Relaxed crystal structures

Ti3Fe4Si (P4/mmm), relaxed in r2SCAN:
{"group": "P4/mmm", "cell": {"a": 4.078, "c": 5.767}, "sites": [["Si", "1a", 0, 0, 0], ["Ti", "1b", 0, 0, 0.5], ["Ti", "1c", 0.5, 0.5, 0], ["Ti", "1d", 0.5, 0.5, 0.5], ["Fe", "4i", 0, 0.5, 0.2469]]}

Ti2VFe4Al (P4/mmm), relaxed in r2SCAN:
{"group": "P4/mmm", "cell": {"a": 4.084, "c": 5.766}, "sites": [["Al", "1a", 0, 0, 0], ["Ti", "1b", 0, 0, 0.5], ["V", "1c", 0.5, 0.5, 0], ["Ti", "1d", 0.5, 0.5, 0.5], ["Fe", "4i", 0, 0.5, 0.246]]}

Ti2ZnC (R-3m), relaxed in PBEsol:
{"group": "R-3m", "cell": {"a": 3.023, "c": 20.083}, "sites": [["C", "3a", 0, 0, 0], ["Zn", "3b", 0, 0, 0.5], ["Ti", "6c", 0, 0, 0.2763]]}

Fe2TiSi (I4/mmm), relaxed in r2SCAN:
{"group": "I4/mmm", "cell": {"a": 3.974, "c": 11.41}, "sites": [["Ti", "4e", 0, 0, 0.1279], ["Si", "4e", 0, 0, 0.376], ["Fe", "4c", 0, 0.5, 0], ["Fe", "4d", 0, 0.5, 0.25]]}

Fe2TiSi (P4/mmm), relaxed in r2SCAN:
{"group": "P4/mmm", "cell": {"a": 3.951, "c": 2.893}, "sites": [["Ti", "1a", 0, 0, 0], ["Si", "1c", 0.5, 0.5, 0], ["Fe", "2e", 0, 0.5, 0.5]]}

Ti2CrFe4Be (P4/mmm), relaxed in PBEsol:
{"group": "P4/mmm", "cell": {"a": 3.95, "c": 5.657}, "sites": [["Be", "1a", 0, 0, 0], ["Cr", "1b", 0, 0, 0.5], ["Ti", "1c", 0.5, 0.5, 0], ["Ti", "1d", 0.5, 0.5, 0.5], ["Fe", "4i", 0, 0.5, 0.254]]}

TiFeCoAl (P4/nmm), relaxed in r2SCAN:
{"group": "P4/nmm", "origin": 1, "cell": {"a": 4.076, "c": 5.764}, "sites": [["Fe", "2a", 0, 0, 0], ["Co", "2b", 0, 0, 0.5], ["Ti", "2c", 0, 0.5, 0.242], ["Al", "2c", 0, 0.5, 0.7522]]}

TiFeCoAl (P4/nmm), relaxed in PBEsol:
{"group": "P4/nmm", "origin": 1, "cell": {"a": 4.061, "c": 5.738}, "sites": [["Fe", "2a", 0, 0, 0], ["Co", "2b", 0, 0, 0.5], ["Ti", "2c", 0, 0.5, 0.2424], ["Al", "2c", 0, 0.5, 0.751]]}

Ti3Fe3CoAl (Pmm2), relaxed in r2SCAN:
{"group": "Pmm2", "cell": {"a": 4.134, "b": 4.107, "c": 5.831}, "sites": [["Al", "1a", 0, 0, 0], ["Ti", "1a", 0, 0, 0.5045], ["Ti", "1d", 0.5, 0.5, 0.9978], ["Ti", "1d", 0.5, 0.5, 0.5026], ["Co", "1b", 0, 0.5, 0.2525], ["Fe", "1b", 0, 0.5, 0.7467], ["Fe", "1c", 0.5, 0, 0.2534], ["Fe", "1c", 0.5, 0, 0.7489]]}
